Relaxed structures: Fm-3m Pt(100) on Pmmn Cu3Sn(021)

12 cells of Pt(100) on 2 of Cu3Sn(021), with [011] along [100]; the film is strained by +2.6% and −1.5% in the plane and −0.9% along its normal. The learned potential PET-MAD placed the film on the substrate, for up to three pairs of terminations. DFT then relaxed up to 6 Å on each side of the interface, with the rest of the substrate held and the rest of the film rigid, and the same atoms of each slab alone.

The interface (Cu60Pt72Sn20), relaxed in r2SCAN+rVV10:
152
Lattice="8.5639 0 0 0 10.9685 0 0 0 35.84" pbc="T T F"
Sn 4.277 4.821 7.055
Sn 8.559 4.821 7.055
Cu 4.276 10.464 7.316
Cu 8.558 10.464 7.316
Cu 4.279 2.135 7.393
Cu 8.561 2.135 7.393
Cu 4.279 7.544 7.4
Cu 8.561 7.544 7.4
Sn 2.136 9 7.619
Sn 6.418 9 7.619
Cu 2.138 0.818 7.898
Cu 6.42 0.818 7.898
Cu 2.138 3.381 7.949
Cu 6.42 3.381 7.949
Cu 2.138 6.271 7.916
Cu 6.42 6.271 7.916
Cu 4.28 6.272 9.483
Cu 8.562 6.272 9.483
Cu 4.279 8.935 9.548
Cu 8.561 8.935 9.548
Sn 4.279 0.732 9.594
Sn 8.562 0.732 9.594
Cu 4.28 3.497 9.563
Cu 8.562 3.497 9.563
Sn 2.141 4.888 10.24
Sn 6.423 4.888 10.24
Cu 2.139 7.656 10.159
Cu 6.421 7.656 10.159
Cu 2.139 2.19 10.278
Cu 6.42 2.19 10.278
Cu 2.139 10.164 10.278
Cu 6.421 10.164 10.278
Cu 4.281 2.236 11.803
Cu 8.563 2.236 11.803
Sn 0 7.549 11.849
Sn 4.282 7.549 11.849
Cu 0 10.272 11.845
Cu 4.282 10.272 11.845
Cu 0 4.801 11.868
Cu 4.282 4.801 11.868
Sn 2.096 0.743 12.568
Sn 6.467 0.743 12.569
Cu 2.098 3.506 12.601
Cu 6.465 3.506 12.6
Cu 2.123 8.991 12.585
Cu 6.441 8.991 12.584
Cu 2.11 6.091 12.682
Cu 6.454 6.091 12.683
Cu 4.282 0.653 14.073
Cu 4.281 6.202 14.11
Cu 4.281 8.992 14.067
Sn 4.282 3.467 14.162
Cu 8.563 9.144 14.166
Cu 8.563 6.078 14.262
Cu -0.001 0.693 14.405
Sn 8.562 3.424 14.357
Cu 2.1 10.346 14.907
Cu 6.461 10.345 14.91
Cu 2.105 1.957 15.045
Cu 6.457 1.953 15.049
Cu 2.118 4.88 14.973
Cu 6.444 4.882 14.975
Sn 2.033 7.6 14.964
Sn 6.529 7.6 14.964
Cu 4.28 1.882 16.256
Cu 4.281 5.094 16.282
Cu 4.281 7.56 16.319
Sn 4.279 10.245 16.369
Cu 8.56 1.952 16.777
Cu 8.562 4.991 16.765
Sn 8.561 10.203 16.825
Cu 8.563 7.484 16.941
Cu 2.288 0.681 17.239
Cu 6.266 0.679 17.245
Sn 2.419 3.479 17.276
Sn 6.141 3.478 17.278
Cu 2.354 6.275 17.294
Cu 6.208 6.276 17.293
Cu 2.365 8.836 17.352
Cu 6.195 8.838 17.353
Pt 4.279 2.052 18.846
Pt 4.28 4.854 18.872
Pt 4.281 7.568 18.888
Pt 4.28 10.299 18.994
Pt 1.329 2.052 19.175
Pt 7.233 2.052 19.177
Pt 1.323 4.87 19.178
Pt 7.238 4.87 19.178
Pt 1.343 7.566 19.244
Pt 7.218 7.566 19.243
Pt 1.374 10.296 19.209
Pt 7.189 10.296 19.211
Pt 2.902 3.457 21.029
Pt 5.658 3.457 21.028
Pt 2.914 6.19 21.048
Pt 5.646 6.19 21.048
Pt 2.902 0.727 21.056
Pt 5.659 0.727 21.056
Pt 2.903 8.931 21.072
Pt 5.657 8.931 21.071
Pt 8.563 0.717 21.205
Pt 8.562 3.454 21.194
Pt 8.562 6.188 21.226
Pt 8.563 8.945 21.221
Pt 4.28 2.09 23.033
Pt 4.28 4.821 23.033
Pt 4.28 7.566 23.047
Pt 4.28 10.317 23.042
Pt 1.466 2.088 23.065
Pt 7.094 2.088 23.064
Pt 1.469 4.823 23.067
Pt 7.092 4.823 23.067
Pt 1.466 7.566 23.076
Pt 7.094 7.566 23.076
Pt 1.465 10.315 23.077
Pt 7.095 10.315 23.077
Pt 2.853 0.713 24.993
Pt 5.708 0.713 24.993
Pt 8.563 0.713 24.993
Pt 2.853 3.455 24.993
Pt 5.708 3.455 24.993
Pt 8.563 3.455 24.993
Pt 2.853 6.197 24.993
Pt 5.708 6.197 24.993
Pt 8.563 6.197 24.993
Pt 2.853 8.939 24.993
Pt 5.708 8.939 24.993
Pt 8.563 8.939 24.993
Pt 1.427 2.083 26.934
Pt 4.282 2.083 26.934
Pt 7.137 2.083 26.934
Pt 1.427 4.825 26.934
Pt 4.282 4.825 26.934
Pt 7.137 4.825 26.934
Pt 1.427 7.567 26.934
Pt 4.282 7.567 26.934
Pt 7.137 7.567 26.934
Pt 1.427 10.31 26.934
Pt 4.282 10.31 26.934
Pt 7.137 10.31 26.934
Pt 0.001 0.714 28.828
Pt 2.856 0.714 28.828
Pt 5.71 0.714 28.828
Pt 0.001 3.456 28.828
Pt 2.856 3.456 28.828
Pt 5.71 3.456 28.828
Pt 0.001 6.198 28.828
Pt 2.856 6.198 28.828
Pt 5.71 6.198 28.828
Pt 0.001 8.941 28.828
Pt 2.856 8.941 28.828
Pt 5.71 8.941 28.828

The strained slab of Fm-3m Pt(100) alone (Pt72), relaxed in r2SCAN+rVV10:
72
Lattice="8.5639 0 0 0 10.9685 0 0 0 23.04" pbc="T T F"
Pt 1.426 2.091 6.721
Pt 4.281 2.091 6.721
Pt 7.136 2.091 6.721
Pt 1.426 4.833 6.721
Pt 4.281 4.833 6.72
Pt 7.136 4.833 6.721
Pt 1.426 7.575 6.72
Pt 4.281 7.575 6.72
Pt 7.136 7.575 6.721
Pt 1.426 10.317 6.721
Pt 4.281 10.317 6.721
Pt 7.136 10.317 6.721
Pt 2.854 0.719 8.621
Pt 5.708 0.719 8.621
Pt 8.563 0.719 8.622
Pt 2.854 3.462 8.621
Pt 5.708 3.462 8.621
Pt 8.563 3.462 8.622
Pt 2.854 6.204 8.621
Pt 5.708 6.204 8.621
Pt 8.563 6.204 8.621
Pt -0.001 8.946 8.622
Pt 2.854 8.946 8.621
Pt 5.708 8.946 8.621
Pt 1.426 2.09 10.551
Pt 4.28 2.09 10.551
Pt 7.135 2.09 10.552
Pt 1.426 4.832 10.551
Pt 4.28 4.832 10.551
Pt 7.135 4.832 10.552
Pt 1.426 7.574 10.551
Pt 4.28 7.574 10.551
Pt 7.135 7.574 10.551
Pt 1.426 10.316 10.551
Pt 4.28 10.316 10.551
Pt 7.135 10.316 10.552
Pt 2.853 0.719 12.489
Pt 5.708 0.719 12.489
Pt 8.563 0.719 12.489
Pt 2.853 3.461 12.489
Pt 5.708 3.461 12.489
Pt 8.563 3.461 12.489
Pt 2.853 6.203 12.489
Pt 5.708 6.203 12.489
Pt 8.563 6.203 12.489
Pt 2.853 8.945 12.489
Pt 5.708 8.945 12.489
Pt 8.563 8.945 12.489
Pt 1.427 2.089 14.43
Pt 4.282 2.089 14.43
Pt 7.137 2.089 14.43
Pt 1.427 4.831 14.43
Pt 4.282 4.831 14.43
Pt 7.137 4.831 14.43
Pt 1.427 7.573 14.43
Pt 4.282 7.573 14.43
Pt 7.137 7.573 14.43
Pt 1.427 10.315 14.43
Pt 4.282 10.315 14.43
Pt 7.137 10.315 14.43
Pt 0.001 0.72 16.325
Pt 2.856 0.72 16.325
Pt 5.71 0.72 16.325
Pt 0.001 3.462 16.325
Pt 2.856 3.462 16.325
Pt 5.71 3.462 16.325
Pt 0.001 6.204 16.325
Pt 2.856 6.204 16.325
Pt 5.71 6.204 16.325
Pt 0.001 8.946 16.325
Pt 2.856 8.946 16.325
Pt 5.71 8.946 16.325
